Relaxed structures from a DFT study of these cases:
- a 2-atom Sn cluster on monolayer WSe2
- a single Sn adatom on monolayer WSe2
- a 3-atom Sn cluster on monolayer WSe2
- a 4-atom Sn cluster on monolayer WSe2
- a 5-atom Sn cluster on monolayer WSe2
- a 6-atom Sn cluster on monolayer WSe2

They can include metastable forms and reference structures, such as a clean host or a free molecule. Learned potentials proposed many of the starting structures, and made any amorphous part.

A slab (Se32Sn6W16), relaxed in r2SCAN+rVV10:
54
Lattice="13.1976 0 0 6.5988 11.4295 0 0 0 21.8" pbc="T T F"
Se 4.952 0.949 2.002
Se 11.547 0.945 1.998
Se 1.649 0.95 2.003
Se 8.253 0.951 2.009
Se 3.301 3.812 2.002
Se 6.599 3.812 1.993
Se 9.893 3.812 1.992
Se 13.2 3.81 1.994
Se 4.949 6.671 2.005
Se 8.244 6.67 1.999
Se 11.549 6.668 1.992
Se 14.851 6.67 2.004
Se 6.596 9.527 2.004
Se 9.894 9.525 1.999
Se 13.2 9.524 1.999
Se 16.5 9.528 2.011
W 11.549 2.851 3.649
W 9.906 0.003 3.678
W 13.196 -0.001 3.669
W 1.649 2.856 3.661
W 4.95 2.854 3.659
W 8.243 2.863 3.659
W 3.3 5.716 3.67
W 6.597 5.714 3.666
W 9.898 5.722 3.656
W 13.195 5.715 3.661
W 4.955 8.57 3.674
W 8.244 8.574 3.665
W 11.543 8.569 3.657
W 14.843 8.571 3.667
W 9.898 11.427 3.665
W 13.195 11.423 3.668
Se 8.245 0.948 5.337
Se 1.652 0.955 5.33
Se 4.948 0.953 5.334
Se 11.557 0.96 5.343
Se 3.3 3.806 5.328
Se 6.595 3.814 5.325
Se 9.904 3.814 5.296
Se 13.195 3.808 5.323
Se 4.952 6.663 5.34
Se 8.25 6.664 5.331
Se 11.547 6.668 5.327
Se 14.844 6.665 5.332
Se 6.603 9.528 5.339
Se 9.899 9.523 5.328
Se 13.189 9.52 5.329
Se 16.501 9.526 5.332
Sn 14.77 11.189 8.216
Sn 10.206 4.112 8.287
Sn 17.45 10.141 8.51
Sn 7.492 5.094 8.622
Sn 10.551 1.375 9.272
Sn 7.854 2.441 9.297

A slab (Se32Sn6W16), relaxed in r2SCAN+rVV10:
54
Lattice="13.1976 0 0 6.5988 11.4295 0 0 0 21.8" pbc="T T F"
Se 1.649 0.95 2.003
Se 4.951 0.95 2.002
Se 8.25 0.948 2.006
Se 11.548 0.945 1.997
Se 3.299 3.81 1.999
Se 6.596 3.812 1.992
Se 9.895 3.814 1.991
Se 13.2 3.809 1.994
Se 4.949 6.669 2.001
Se 8.246 6.67 1.997
Se 11.548 6.668 1.994
Se 14.848 6.667 2
Se 6.598 9.525 2.001
Se 9.897 9.527 1.996
Se 13.197 9.525 1.998
Se 16.499 9.528 2.009
W 9.905 0.004 3.676
W 1.65 2.857 3.663
W 4.95 2.856 3.66
W 8.243 2.862 3.655
W 11.549 2.851 3.65
W 3.301 5.716 3.667
W 6.599 5.716 3.664
W 9.899 5.722 3.661
W 13.195 5.715 3.663
W 4.957 8.571 3.669
W 8.251 8.576 3.662
W 11.543 8.571 3.659
W 14.842 8.57 3.664
W 6.597 11.428 3.669
W 9.899 11.428 3.667
W 13.196 11.423 3.671
Se 8.245 0.949 5.342
Se 1.651 0.954 5.333
Se 4.948 0.954 5.337
Se 11.555 0.958 5.345
Se 3.299 3.809 5.331
Se 6.596 3.814 5.325
Se 9.9 3.808 5.3
Se 13.194 3.808 5.326
Se 4.951 6.665 5.338
Se 8.249 6.669 5.331
Se 11.548 6.669 5.331
Se 14.845 6.665 5.333
Se 6.604 9.525 5.338
Se 9.898 9.524 5.333
Se 13.19 9.518 5.332
Se 16.501 9.522 5.329
Sn 14.729 11.198 8.239
Sn 10.228 4.082 8.299
Sn 17.408 10.141 8.463
Sn 7.519 5.081 8.589
Sn 10.538 1.351 9.302
Sn 7.854 2.446 9.335

A slab (Se32Sn6W16), relaxed in r2SCAN+rVV10:
54
Lattice="13.1976 0 0 6.5988 11.4295 0 0 0 21.8" pbc="T T F"
Se 1.649 0.952 2.003
Se 4.947 0.954 1.998
Se 8.25 0.955 1.998
Se 11.548 0.954 2.002
Se 3.299 3.807 1.998
Se 6.599 3.81 2.001
Se 9.898 3.81 2.002
Se 13.197 3.81 2.001
Se 4.952 6.667 1.998
Se 8.249 6.666 2.001
Se 11.547 6.666 2.001
Se 14.846 6.665 1.997
Se 6.599 9.525 2.001
Se 9.897 9.525 1.998
Se 13.197 9.524 1.996
Se 16.498 9.525 2
W -0.001 -0.001 3.667
W 3.3 -0.001 3.666
W 6.599 0.004 3.659
W 9.897 0.002 3.665
W 1.649 2.859 3.666
W 4.949 2.857 3.665
W 8.248 2.858 3.667
W 11.548 2.858 3.667
W 3.303 5.712 3.659
W 6.599 5.714 3.666
W 9.898 5.714 3.666
W 13.196 5.714 3.666
W 4.95 8.57 3.664
W 8.248 8.572 3.665
W 11.546 8.573 3.662
W 14.848 8.571 3.661
Se 1.65 0.953 5.331
Se 4.951 0.952 5.331
Se 8.246 0.952 5.332
Se 11.547 0.953 5.332
Se 3.3 3.811 5.33
Se 6.598 3.809 5.331
Se 9.898 3.81 5.333
Se 13.198 3.81 5.334
Se 4.948 6.666 5.331
Se 8.248 6.667 5.332
Se 11.547 6.67 5.334
Se 14.852 6.664 5.321
Se 6.599 9.523 5.331
Se 9.898 9.524 5.331
Se 13.197 9.529 5.315
Se 16.498 9.525 5.329
Sn 13.511 6.346 8.682
Sn 15.12 8.758 8.771
Sn 12.256 9.325 8.753
Sn 15.695 7.177 11.108
Sn 12.893 7.774 11.138
Sn 14.327 10.272 11.1

A slab (Se32Sn6W16), relaxed in r2SCAN+rVV10:
54
Lattice="13.1976 0 0 6.5988 11.4295 0 0 0 21.8" pbc="T T F"
Se 1.652 0.951 1.997
Se 4.95 0.952 2.001
Se 8.247 0.951 1.999
Se 11.548 0.951 1.999
Se 3.301 3.811 2
Se 6.597 3.811 1.998
Se 9.899 3.809 1.995
Se 13.199 3.811 1.998
Se 4.948 6.667 2.004
Se 8.246 6.668 1.998
Se 11.55 6.669 1.997
Se 14.847 6.668 2.003
Se 6.599 9.523 2
Se 9.898 9.525 2
Se 13.199 9.525 2.002
Se 16.496 9.523 2.003
W 3.3 0 3.666
W 6.599 0.001 3.667
W 9.895 0 3.665
W 1.652 2.856 3.661
W 4.95 2.858 3.665
W 8.246 2.857 3.661
W 11.55 2.857 3.661
W 6.6 5.714 3.667
W 9.898 5.718 3.658
W 13.196 5.716 3.666
W 16.495 5.714 3.668
W 4.949 8.573 3.668
W 8.249 8.572 3.665
W 11.548 8.573 3.664
W 14.846 8.571 3.669
W 6.603 11.428 3.662
Se 11.55 0.948 5.324
Se 1.651 0.953 5.331
Se 4.949 0.953 5.331
Se 8.248 0.956 5.334
Se 3.299 3.808 5.331
Se 6.6 3.809 5.332
Se 9.897 3.813 5.314
Se 13.201 3.808 5.326
Se 4.949 6.666 5.332
Se 8.251 6.666 5.332
Se 11.544 6.668 5.33
Se 14.845 6.666 5.336
Se 6.601 9.525 5.331
Se 9.899 9.525 5.33
Se 13.196 9.525 5.333
Se 16.496 9.525 5.333
Sn 11.504 2.171 8.712
Sn 12.364 4.936 8.732
Sn 9.218 3.948 8.8
Sn 13.143 2.709 11.035
Sn 9.991 1.68 11.121
Sn 10.834 4.434 11.159

A slab (Se32Sn6W16), relaxed in PBEsol:
54
Lattice="13.0828 0 0 6.5414 11.33 0 0 0 21.6103" pbc="T T F"
Se 9.808 3.782 1.947
Se 13.084 3.776 1.949
Se 1.631 0.94 1.962
Se 4.91 0.945 1.963
Se 8.181 0.938 1.966
Se 11.446 0.934 1.955
Se 3.274 3.776 1.96
Se 6.539 3.778 1.953
Se 4.906 6.613 1.961
Se 8.174 6.614 1.957
Se 11.447 6.612 1.952
Se 14.72 6.611 1.959
Se 6.54 9.443 1.963
Se 9.809 9.44 1.956
Se 13.082 9.441 1.96
Se 16.356 9.448 1.973
W 9.822 0.008 3.649
W 13.079 -0.001 3.64
W 4.907 2.831 3.632
W 8.175 2.838 3.622
W 11.448 2.825 3.613
W 14.717 2.832 3.627
W 3.272 5.666 3.635
W 6.542 5.666 3.631
W 9.813 5.673 3.626
W 13.08 5.665 3.627
W 4.915 8.495 3.641
W 8.178 8.501 3.633
W 11.442 8.497 3.628
W 14.711 8.494 3.633
W 9.812 11.327 3.631
W 13.083 11.324 3.638
Se 1.639 0.947 5.305
Se 4.903 0.942 5.312
Se 8.172 0.94 5.325
Se 11.454 0.95 5.331
Se 3.267 3.776 5.305
Se 6.547 3.784 5.305
Se 9.816 3.774 5.27
Se 13.077 3.775 5.297
Se 4.909 6.604 5.315
Se 8.178 6.606 5.309
Se 11.448 6.608 5.305
Se 14.714 6.604 5.307
Se 6.544 9.446 5.32
Se 9.812 9.443 5.308
Se 13.076 9.439 5.311
Se 16.359 9.443 5.307
Sn 14.633 10.997 8.071
Sn 10.2 3.911 8.181
Sn 17.322 9.924 8.22
Sn 7.478 4.901 8.333
Sn 10.506 1.197 9.229
Sn 7.827 2.305 9.276

A slab (Se32Sn6W16), relaxed in rev-vdW-DF2:
54
Lattice="13.2181 0 0 6.609 11.4472 0 0 0 21.8338" pbc="T T F"
Se 11.564 0.946 1.985
Se 1.653 0.952 1.993
Se 4.959 0.951 1.993
Se 8.263 0.953 1.998
Se 3.305 3.815 1.99
Se 6.611 3.815 1.984
Se 9.906 3.818 1.98
Se 13.221 3.815 1.982
Se 4.957 6.678 1.99
Se 8.258 6.68 1.985
Se 11.566 6.679 1.982
Se 14.871 6.677 1.989
Se 6.61 9.54 1.989
Se 9.912 9.543 1.985
Se 13.218 9.541 1.988
Se 16.523 9.544 1.998
W 9.921 0.005 3.683
W 1.652 2.861 3.669
W 4.957 2.86 3.666
W 8.258 2.867 3.669
W 11.567 2.855 3.653
W 3.305 5.725 3.672
W 6.609 5.724 3.67
W 9.914 5.731 3.664
W 13.215 5.724 3.668
W 4.965 8.583 3.673
W 8.264 8.59 3.666
W 11.56 8.585 3.664
W 14.864 8.582 3.669
W 9.914 11.445 3.674
W 13.217 11.442 3.677
W 19.825 11.446 3.674
Se 9.922 3.817 5.321
Se 13.213 3.814 5.347
Se 16.527 9.535 5.348
Se 8.258 0.948 5.368
Se 1.652 0.955 5.355
Se 4.955 0.956 5.36
Se 11.573 0.959 5.37
Se 3.304 3.815 5.353
Se 6.605 3.822 5.352
Se 4.958 6.675 5.359
Se 8.262 6.679 5.351
Se 11.565 6.679 5.352
Se 14.868 6.674 5.355
Se 6.614 9.541 5.36
Se 9.913 9.538 5.355
Se 13.211 9.533 5.354
Sn 10.307 4.048 8.342
Sn 14.757 11.145 8.262
Sn 17.474 10.066 8.437
Sn 7.565 5.072 8.568
Sn 10.599 1.277 9.352
Sn 7.89 2.411 9.387

A slab (Se32Sn6W16), relaxed in PBEsol:
54
Lattice="13.0828 0 0 6.5414 11.33 0 0 0 21.6103" pbc="T T F"
Se 1.634 0.944 1.962
Se 4.902 0.946 1.956
Se 8.179 0.948 1.957
Se 11.448 0.945 1.962
Se 3.27 3.773 1.956
Se 6.542 3.776 1.958
Se 9.812 3.776 1.961
Se 13.082 3.779 1.962
Se 4.91 6.609 1.956
Se 8.177 6.608 1.959
Se 11.449 6.608 1.963
Se 14.715 6.606 1.961
Se 6.541 9.443 1.96
Se 9.811 9.442 1.959
Se 13.081 9.441 1.959
Se 16.354 9.442 1.962
W -0.001 -0.001 3.635
W 6.541 0.006 3.625
W 9.81 0.002 3.633
W 1.635 2.834 3.633
W 4.906 2.832 3.631
W 8.176 2.834 3.634
W 11.447 2.834 3.635
W 3.275 5.662 3.626
W 6.542 5.664 3.633
W 9.812 5.664 3.633
W 13.082 5.664 3.639
W 4.907 8.495 3.632
W 8.177 8.497 3.631
W 11.445 8.498 3.633
W 14.718 8.497 3.631
W 9.813 11.329 3.633
Se 1.636 0.945 5.306
Se 4.908 0.944 5.305
Se 8.174 0.945 5.306
Se 11.446 0.945 5.307
Se 3.272 3.778 5.304
Se 6.54 3.776 5.305
Se 9.811 3.778 5.307
Se 13.083 3.776 5.312
Se 4.906 6.607 5.305
Se 8.177 6.609 5.306
Se 11.445 6.611 5.315
Se 14.725 6.605 5.302
Se 6.542 9.439 5.306
Se 9.811 9.441 5.309
Se 13.081 9.449 5.296
Se 16.355 9.441 5.309
Sn 13.393 6.308 8.472
Sn 14.991 8.724 8.623
Sn 12.129 9.285 8.576
Sn 15.539 7.111 10.945
Sn 12.731 7.694 10.943
Sn 14.168 10.191 10.971

A slab (Se32Sn6W16), relaxed in rev-vdW-DF2:
54
Lattice="13.2181 0 0 6.609 11.4472 0 0 0 21.8338" pbc="T T F"
Se 1.652 0.954 1.992
Se 4.954 0.957 1.987
Se 8.264 0.958 1.987
Se 11.566 0.955 1.992
Se 3.305 3.813 1.988
Se 6.609 3.815 1.991
Se 9.913 3.816 1.992
Se 13.217 3.817 1.991
Se 4.96 6.676 1.987
Se 8.261 6.676 1.99
Se 11.566 6.676 1.99
Se 14.869 6.675 1.987
Se 6.609 9.539 1.99
Se 9.912 9.539 1.987
Se 13.217 9.539 1.985
Se 16.523 9.54 1.99
W -0.001 -0.001 3.672
W 3.305 -0.001 3.671
W 6.609 0.005 3.663
W 9.912 0.002 3.671
W 1.652 2.863 3.671
W 4.957 2.861 3.672
W 8.261 2.862 3.673
W 11.566 2.863 3.672
W 3.309 5.721 3.665
W 6.609 5.723 3.672
W 9.913 5.723 3.672
W 13.217 5.723 3.673
W 4.958 8.583 3.67
W 8.261 8.585 3.67
W 11.563 8.586 3.667
W 14.871 8.585 3.667
Se 14.876 6.674 5.344
Se 13.216 9.545 5.337
Se 1.653 0.954 5.353
Se 4.958 0.952 5.353
Se 8.259 0.953 5.354
Se 11.565 0.954 5.354
Se 3.304 3.817 5.353
Se 6.609 3.816 5.354
Se 9.914 3.816 5.355
Se 13.218 3.815 5.356
Se 4.956 6.676 5.353
Se 8.261 6.678 5.354
Se 11.564 6.68 5.357
Se 6.609 9.538 5.353
Se 9.912 9.539 5.353
Se 16.525 9.54 5.352
Sn 13.532 6.382 8.652
Sn 15.153 8.828 8.741
Sn 12.256 9.399 8.737
Sn 15.751 7.219 11.091
Sn 12.914 7.823 11.137
Sn 14.365 10.349 11.104
